Relaxed structures: amorphous Bi41La30W19Te10 oxide

A learned potential made each cell by melting and quenching, and DFT then relaxed it at 0 K.

A cell of the glass, with its volume free (Bi15La11O66Te3W7), relaxed in r2SCAN+rVV10:
102
Lattice="12.1547 0 0 0 12.1547 0 0 0 12.1547" pbc="T T T"
Bi 11.801 3.034 0.428
O 6.435 2.905 0.522
O 4.329 7.796 0.528
O 4.681 5.079 0.594
La 6.597 8.903 0.817
Bi 2.313 0.708 0.9
O 3.9 2.051 1.219
O 11.888 5.49 1.24
La 7.056 5.071 1.444
O 9.247 5.648 1.423
Bi 7.637 1.497 1.567
O 1.184 3.57 1.687
O 7.006 11.242 1.722
O 2.463 6.224 1.767
O 11.567 1.297 1.852
La 10.54 7.459 1.853
O 8.59 8.899 2.14
O 4.275 11.436 2.313
W 1.089 5.366 2.458
O 6.478 6.99 2.597
O 11.987 10.959 2.647
O 8.236 3.208 2.735
Bi 9.419 10.808 2.909
O 0.419 7.259 2.983
O 6.214 1.2 3.085
Bi 10.128 4.231 3.05
O 5.496 4.248 3.212
W 5.801 11.348 3.193
Bi 4.287 2.57 3.278
La 4.27 6.358 3.31
W 12.135 0.501 3.424
O 2.597 4.258 3.514
O 5.837 9.503 3.478
O 1.728 0.275 3.883
O 9.46 6.143 4.029
O 3.091 8.292 4.103
O 0.255 5.065 4.166
Bi 1.11 9.013 4.195
O 10.105 9.201 4.152
O 7.823 11.261 4.309
O 12.095 2.165 4.368
La 7.745 7.994 4.355
O 10.786 12.114 4.61
O 5.219 11.67 4.959
O 9.789 3.753 5.148
Bi 7.594 3.727 5.47
Bi 1.733 4.079 5.45
O 3.162 5.685 5.548
O 5.332 7.022 5.577
La 4.443 9.426 5.605
O 3.759 2.799 6.034
O 2.245 10.327 5.966
Bi 2.621 0.293 6.136
Bi 10.268 5.897 6.067
La 10.789 1.742 6.25
O 8.261 1.865 6.178
O 0.172 8.432 6.193
Bi 10.48 9.51 6.245
O 7.002 9.406 6.327
O 9.246 7.808 6.412
Bi 7.402 12.062 6.389
O 8.382 5.217 6.866
O 0.918 1.268 7.01
W 4.252 6.361 6.995
O 9.608 11.949 7.319
O 3.17 7.718 7.359
O 5.358 1.153 7.511
O 6.23 3.714 7.451
W 4.627 2.816 7.622
O 11.051 3.969 7.662
O 3.858 4.77 7.856
O 5.044 9.652 8.086
O 5.657 6.716 8.165
Te 6.833 9.109 8.192
La 1.604 9.534 8.218
O 2.844 11.627 8.288
O 7.351 10.846 8.749
O 3.525 2.375 8.999
La 7.333 5.302 9.049
O 10.212 9.27 9.03
O 12.143 11.232 9.007
O 11.024 1.697 9.295
W 10.742 3.485 9.346
Bi 10.086 11.559 9.302
La 1.427 0.975 9.386
La 4.893 11.644 9.614
O 9.364 6.575 9.712
O 9.078 3.741 9.89
O 2.555 9.044 10.17
O 5.82 4.11 10.279
O 11.966 4.187 10.413
W 9.742 8.166 10.396
O 5.851 1.288 10.686
O 8.34 8.896 11.188
O 2.956 11.984 11.211
Te 4.991 2.798 11.375
Te 4.611 6.383 11.432
O 6.488 6.696 11.418
O 5.158 10.091 11.416
O 1.087 1.825 11.635
O 11.014 8.073 11.625
Bi 3.166 9.709 12.002

A cell of the glass, with its volume free (Bi14La10O65Te4W7), relaxed in r2SCAN+rVV10:
100
Lattice="11.8277 0 0 0 11.8277 0 0 0 11.8277" pbc="T T T"
O 3.271 5.555 0.169
O 0.659 2.96 0.338
Bi 6.978 8.833 0.254
Bi 1.816 9.308 0.322
O 4.471 2.664 0.375
O 0.378 10.845 0.444
O 6.007 5.471 0.54
W 0.595 1.164 0.644
La 9.734 6.34 0.895
Bi 6.289 3.374 1.137
O 3.33 10.509 1.136
O 8.089 1.063 1.156
O 2.138 1.14 1.615
O 5.509 11.676 1.616
La 2.692 3.604 1.721
O 7.85 7.469 1.754
O 5.486 8.876 1.778
O 7.898 10.255 1.849
O 11.206 8.122 1.936
O 11.269 0.985 1.997
O 11.715 5.454 2.156
O 9.443 4.258 2.283
La 4.543 6.697 2.251
W 7.205 0.214 2.438
Te 0.909 7 2.465
O 4.989 4.159 2.673
La 10.515 10.459 2.662
W 4.386 10.29 2.756
O 2.525 5.622 3.063
O 6.484 1.794 3.243
O 0.624 3.2 3.249
O 3.582 8.781 3.361
W 10.752 3.825 3.463
Te 7.4 5.271 3.682
Bi 7.517 8.627 3.668
O 8.401 0.028 3.828
O 5.908 10.615 3.815
O 3.428 11.47 3.768
O 2.952 2.798 4.041
O 0.356 10.832 3.975
O 5.964 6.42 4.149
O 8.687 6.547 4.138
La 1.392 0.898 4.226
O 10.04 2.384 4.197
O 0.611 7.132 4.314
O 9.509 9.124 4.308
Bi 4.956 3.017 4.692
O 10.956 4.953 4.838
O 7.37 4.075 5.136
La 1.675 4.788 5.098
La 8.092 1.725 5.5
La 10.395 7.494 5.619
O 5.764 1.25 5.846
Te 2.056 8.479 5.901
O 2.816 6.734 6.031
Bi 4.606 11.328 6.106
O 0.511 2.764 6.327
O 6.831 8.375 6.299
O 2.907 0.845 6.443
O 10.088 0.723 6.664
O 9.649 3.337 6.726
O 3.304 4.061 6.718
O 8.718 6.343 6.856
O 0.534 8.126 6.942
Bi 4.704 5.746 7.151
O 3.192 9.255 7.198
W 10.944 2.11 7.339
W 7.646 7.814 7.752
Bi 2.6 2.325 7.9
O 5.784 3.876 7.903
O 9.345 8.559 7.895
O 7.458 1.706 8.103
Bi 8.747 4.743 8.201
O 5.254 11.082 8.183
O 0.43 1.08 8.29
O 6.817 6.34 8.502
O 10.675 5.722 8.783
O 3.854 6.492 8.942
O 10.399 2.78 9.047
O 6.819 8.879 9.009
W 6.19 2.54 9.084
O 4.369 1.997 9.172
La 4.266 8.948 9.242
Bi 6.967 11.133 9.38
Bi 10.828 7.759 9.59
Bi 0.399 11.352 9.803
O 2.322 9.954 10.211
O 7.064 3.6 10.279
Bi 0.052 4.573 10.328
O 6.365 1.133 10.449
O 1.752 0.786 10.794
Te 4.76 5.691 10.819
O 9.164 7.606 10.795
O 5.549 10.408 10.804
Bi 9.238 2.241 10.897
O 10.953 0.906 11.073
O 11.801 6.484 11.207
O 4.939 7.542 11.21
O 10.018 4.187 11.293
La 4.173 0.483 11.421

A cell of the glass, with its volume free (Bi15La11O65Te4W6), relaxed in r2SCAN+rVV10:
101
Lattice="12.1309 0 0 0 12.1309 0 0 0 12.1309" pbc="T T T"
W 10.912 11.67 0.055
O 7.031 9.467 0.201
O 3.945 0.8 0.327
La 5.708 7.461 0.301
Bi 0.346 2.899 0.526
Bi 8.689 5.268 0.53
Bi 2.032 9.43 0.652
O 0.339 12.119 0.783
O 0.719 4.896 1.179
O 9.671 10.942 1.151
O 1.692 7.336 1.353
O 4.789 3.401 1.707
O 6.929 5.863 1.731
O 9.377 8.162 1.823
O 1.91 2.418 1.871
Bi 11.726 7.192 1.948
O 5.308 11.253 2.138
O 10.917 2.812 2.272
O 12.087 9.292 2.333
O 4.225 6.342 2.444
O 5.614 8.641 2.53
La 3.657 0.977 2.608
Te 6.442 3.348 2.641
La 2.641 4.485 2.755
Bi 9.57 9.728 3.277
W 6.264 10.198 3.313
O 7.729 11.352 3.319
O 6.016 1.682 3.418
Te 3.19 7.687 3.477
O 10.831 0.236 3.625
W 10.704 1.978 3.843
La 6.537 6.754 3.824
O 2.043 11.91 3.896
O 7.642 8.915 3.964
O 5.901 4.371 4.129
O 8.889 5.792 4.138
O 2.037 6.324 4.073
Bi 0.584 10.364 4.261
O 9.029 2.295 4.447
O 3.228 2.787 4.405
O 10.543 8.096 4.758
O 4.46 7.616 4.921
O 2.141 9.114 4.914
O 5.474 10.619 4.851
O 11.975 2.449 5.004
La 7.424 0.778 5.239
W 9.667 6.673 5.479
La 1.821 1.139 5.828
Bi 4.387 3.784 5.883
O 5.826 2.253 6.271
O 10.721 5.622 6.404
O 0.242 11.485 6.415
O 8.285 7.168 6.525
La 3.78 9.506 6.451
O 3.526 11.842 6.717
O 8.167 11.211 6.813
O 3.227 2.47 7.196
O 8.328 1.88 7.455
Te 7.372 3.477 7.495
O 5.964 5.754 7.975
O 5.827 10.033 7.98
Bi 4.68 0.883 8.111
O 1.812 9.868 8.092
O 3.631 7.542 8.175
W 7.502 10.542 8.325
Te 0.426 11.127 8.253
O 1.323 0.62 8.577
O 3.45 4.897 8.609
O 8.61 4.381 8.745
O 8.487 9.171 8.915
O 6.337 2.976 9.005
Bi 2.083 3.369 8.99
W 4.631 6.323 9.036
La 7.943 6.824 8.959
Bi 10.857 4.649 9.177
O 10.226 6.634 9.343
O 7.457 11.75 9.637
O 3.648 2.085 9.688
O 5.736 7.613 9.854
Bi 3.429 9.529 9.883
Bi 11.981 7.858 10.041
O 4.145 11.686 9.985
O 0.605 5.816 10.07
La 8.384 2.271 10.438
O 4.505 5.662 10.853
O 1.83 10.631 10.851
Bi 2.424 0.609 10.973
O 10.176 3.967 11.036
O 1.933 8.087 10.967
O 11.16 10.428 10.958
O 2.129 3.55 11.204
O 10.237 0.979 11.37
La 5.084 3.18 11.371
O 8.048 6.912 11.447
O 6.613 1.468 11.612
O 7.33 4.042 11.679
Bi 2.056 5.838 11.707
Bi 9.04 8.854 11.946
La 5.826 11.47 11.878
O 11.263 7.548 12.003
O 4.123 9.338 12.028

A cell of the glass, with its volume free (Bi15La11O66Te3W7), relaxed in r2SCAN+rVV10:
102
Lattice="12.0965 0 0 0 12.0965 0 0 0 12.0965" pbc="T T T"
O 3.536 5.189 0.213
O 10.798 5.599 0.357
Bi 1.435 5.737 0.412
O 9.573 3.084 0.47
O 7.999 5.512 0.595
La 1.857 11.038 0.599
O 6.787 1.749 0.709
Bi 0.407 2.086 0.756
O 0.224 9.256 0.818
Bi 5.645 5.725 0.921
W 9.492 4.73 1.18
O 3.937 10.086 1.347
O 2.27 1.365 1.448
O 7.11 8.894 1.44
O 0.01 0.083 2.203
O 9.737 8.039 2.351
W 6.847 2.005 2.469
O 7.714 3.593 2.567
O 1.974 7.058 2.627
O 5.087 2.255 2.728
W 8.047 8.311 2.831
O 7.71 0.485 2.891
O 2.485 4.136 2.855
O 9.976 4.824 2.932
O 1.728 10.005 3.024
La 12.032 8.224 3.086
Te 3.598 9.756 3.128
O 7.32 6.731 3.241
La 2.991 1.825 3.639
W 2.489 5.706 3.749
O 4.215 6.219 3.659
O 3.891 11.488 3.806
W 11.9 11.885 3.951
Bi 11.735 3.522 4.09
O 0.415 5.516 4.053
O 7.973 9.49 4.175
O 11.214 10.267 4.31
O 10.647 0.924 4.499
La 8.139 4.943 4.708
O 7.081 2.132 4.781
O 1.284 0.128 4.902
La 8.218 11.904 5.08
O 1.43 3.003 5.27
O 0.474 8.061 5.328
O 5.582 4.374 5.42
O 9.719 6.687 5.404
O 4.319 1.823 5.558
O 10.438 3.975 5.647
O 2.532 5.776 5.595
La 4.828 6.712 5.995
O 7.101 7.04 5.995
O 6.18 11.484 6.072
Te 6.012 2.737 6.224
La 3.833 11.558 6.239
La 0.087 6.096 6.456
Te 8.825 7.738 6.679
O 9.72 10.817 6.7
O 7.767 3.877 6.813
O 4.46 9.179 6.816
La 11.9 9.625 6.787
Bi 2.505 3.075 7.142
O 8.653 0.948 7.22
Bi 9.584 3.179 7.607
Bi 6.401 9.927 7.598
O 1.919 10.588 7.581
O 10.727 7.756 7.674
O 3.249 0.933 8.072
O 0.787 2.254 8.086
O 8.422 6.503 8.089
O 1.56 4.764 8.231
O 10.95 4.939 8.229
O 4.619 6.015 8.151
O 1.829 7.678 8.315
W 9.533 11.796 8.337
O 4.973 11.253 8.631
Bi 3.145 9.342 8.816
O 11.163 10.843 8.753
La 0.826 0.183 9.218
O 10.291 1.115 9.247
O 5.861 8.395 9.241
O 8.23 11.001 9.245
W 4.458 0.84 9.525
Bi 2.734 6.123 9.491
Bi 6.427 6.29 9.478
Bi 0.105 3.798 9.621
Bi 9.879 6.352 9.682
O 6.169 1.353 9.752
O 8.837 4.397 9.786
O 3.792 2.6 9.885
O 0.616 5.755 10.449
O 1.552 10.192 10.427
O 8.17 7.62 10.577
O 3.694 0.078 10.929
La 7.667 2.84 10.92
Bi 0.276 8.564 10.951
Bi 6.757 8.999 11.205
O 0.548 0.622 11.428
O 5.835 4.199 11.511
O 5.594 7.187 11.513
O 2.083 7.574 11.491
O 1.627 3.462 11.651
Bi 3.808 3.025 12.029

A cell of the glass, with its volume free (Bi14La10O65Te4W7), relaxed in r2SCAN+rVV10:
100
Lattice="11.9216 0 0 0 11.9216 0 0 0 11.9216" pbc="T T T"
O 8.815 10.55 0.022
O 3.31 1.581 0.212
O 9.61 7.284 0.394
O 5.55 11.126 0.569
O 0.452 2.493 0.66
O 2.641 9.274 0.741
Bi 10.762 9.627 0.674
W 2.161 2.617 1.133
La 4.47 6.097 1.063
O 8.881 2.167 1.19
O 1.621 6.934 1.347
O 2.725 4.306 1.401
O 11.17 11.544 1.433
Bi 6.993 3.482 1.725
O 8.659 5.093 1.791
O 7.434 7.644 2.026
W 9.144 6.8 2.07
La 8.957 0.211 2.167
Te 4.908 11.713 2.223
W 2.284 8.593 2.359
O 6.379 0.992 2.538
O 9.66 9.109 2.487
O 0.465 9.295 2.525
O 10.95 6.596 2.636
O 5.831 5.127 2.666
O 2.14 1.944 2.779
Bi 0.856 5.534 2.83
O 3.804 7.674 2.855
Bi 0.63 11.477 3.212
O 10.589 3.573 3.283
O 5.641 10.331 3.304
O 2.788 10.005 3.399
O 7.501 3.19 3.783
Bi 7.647 9.044 3.8
O 10.636 0.063 3.976
O 8.877 7.105 4.044
O 1.457 7.247 3.997
O 4.422 1.158 4.396
La 11.116 8.389 4.481
O 8.053 11.84 4.475
Bi 6.555 1.571 4.77
La 6.946 5.495 4.841
W 10.577 3.855 5.014
La 4.32 8.99 4.952
O 6.353 7.899 5.146
O 0.636 10.36 5.145
Bi 2.556 1.577 5.24
O 11.794 5.21 5.186
O 2.808 3.708 5.41
O 9.036 4.439 5.748
O 11.118 2.384 5.824
Bi 9.719 0.062 5.863
O 9.758 9.839 6
O 5.689 3.614 6.095
O 3.295 11.285 6.275
O 3.975 5.745 6.439
La 1.56 6.258 6.457
O 2.877 8.327 6.638
O 0.138 8.13 6.692
W 4.104 3.981 6.818
O 5.591 10.104 6.827
Bi 1.517 9.917 7.051
O 3.594 1.993 7.18
O 7.029 6.003 7.181
Te 4.85 11.791 7.235
O 9.243 7.54 7.284
La 6.909 8.383 7.794
O 11.326 11.743 7.942
O 1.803 4.25 7.957
Bi 10.391 9.152 7.974
Bi 8.769 5.719 8.258
O 8.607 10.337 8.55
O 4.376 4.061 8.627
O 0.726 6.299 9.011
Te 3.289 7.173 8.979
O 4.205 11.556 8.985
O 4.936 7.997 9.128
O 11.359 3.457 9.337
O 2.343 8.729 9.481
W 0.884 4.442 9.551
W 11.685 0.178 9.661
La 3.595 2.005 9.725
O 7.827 7.074 9.669
O 1.39 0.885 9.774
Te 6.53 4.006 9.981
O 5.976 2.218 10.101
O 6.557 9.858 10.138
Bi 7.933 11.482 10.212
O 10.332 1.075 10.446
O 11.718 10.475 10.373
O 2.086 3.58 10.603
O 8.249 3.87 10.75
O 2.934 6.532 10.794
La 4.297 9.799 10.871
Bi 0.882 7.238 11.142
O 0.123 5.224 11.245
O 5.65 4.649 11.5
Bi 7.375 8.255 11.478
La 10.254 3.29 11.723
O 5.302 7.97 11.899

A cell of the glass, with its volume free (Bi15La11O66Te3W7), relaxed in r2SCAN+rVV10:
102
Lattice="12.1324 0 0 0 12.1324 0 0 0 12.1324" pbc="T T T"
O 11.307 4.688 0.088
La 1.104 6.271 0.06
O 11.109 7.458 0.053
O 8.455 0.061 0.193
O 2.13 8.424 0.229
O 4.348 10.082 0.182
Te 3.404 4.047 0.422
La 8.154 7.64 0.596
Bi 11.721 9.469 0.636
O 4.987 1.049 0.733
O 8.336 5.144 0.835
La 6.45 11.259 0.937
O 9.596 9.828 0.993
O 0.085 1.995 1.064
Bi 2.948 0.822 1.308
O 3.225 5.604 1.412
Bi 9.986 1.053 1.528
Bi 4.917 7.819 1.596
Bi 7.017 3.755 1.702
O 6.625 9.112 1.656
O 2.884 2.835 1.919
La 10.35 5.301 2.282
O 6.297 6.307 2.328
O 8.797 2.763 2.377
O 0.418 6.054 2.378
O 11.934 8.891 2.685
O 9.341 7.325 2.918
O 11.257 11.585 3.014
O 8.123 11.768 3.008
O 5.371 11.869 3.254
La 9.83 9.501 3.462
Bi 1.098 7.477 3.727
O 11.135 1.938 3.841
O 7.9 5.009 3.962
W 6.83 -0.001 4.221
Te 6.289 6.014 4.256
O 5.923 7.98 4.299
O 10.788 4.587 4.46
W 11.334 0.239 4.669
O 6.865 1.692 4.812
La 9.14 2.809 4.846
O 11.716 7.426 5.172
La 0.572 3.391 5.301
O 9.675 0.472 5.415
O 1.786 5.694 5.351
O 11.244 10.539 5.416
O 0.717 0.811 5.462
La 9.556 6.48 5.471
O 6.877 10.952 5.543
O 8.805 8.874 5.803
O 7.096 6.536 6.029
O 3.026 3.162 6.218
Bi 3.625 5.193 6.184
Bi 6.572 8.685 6.218
O 8.954 4.445 6.535
O 10.827 2.677 6.737
Bi 3.967 1.312 6.97
Bi 10.012 10.182 7.107
La 0.638 6.992 7.327
O 4.434 10.672 7.286
O 2.117 9.023 7.374
O 0.252 4.439 7.455
Bi 6.835 3.75 7.571
O 4.616 7.88 7.595
O 10.462 6 7.687
W 10.39 4.106 7.815
O 11.11 8.63 7.881
O 5.601 2.024 8.123
O 2.956 5.721 8.087
W 3.656 9.35 8.188
O 8.651 3.201 8.559
O 2.819 1.557 8.659
Bi 1.761 4.363 9.296
O 6.409 4.776 9.334
O 5.496 9.34 9.511
Te 6.726 10.726 9.463
O 10.699 4.109 9.616
O 3.08 10.686 9.602
O 9.119 11.871 9.592
O 0.705 6.177 9.78
La 5 6.603 9.834
Bi 1.545 0.385 9.886
O 3.175 8.317 9.948
Bi 10.559 7.368 9.957
O 0.304 2.231 10.251
O 10.305 9.548 10.525
O 8.621 6.705 10.561
O 5.869 11.975 10.577
La 8.496 4.285 10.717
Bi 5.159 1.914 10.825
O 3.376 5.22 10.829
O 7.655 10.035 10.979
W 9.512 11.115 11.134
W 2.939 9.679 11.309
O 2.806 1.269 11.363
O 1.693 10.917 11.715
O 11.022 11.879 11.749
O 10.016 2.42 11.813
O 6.863 2.921 11.823
W 11.765 2.959 11.775
O 1.564 3.881 11.927
O 5.746 7.167 11.925
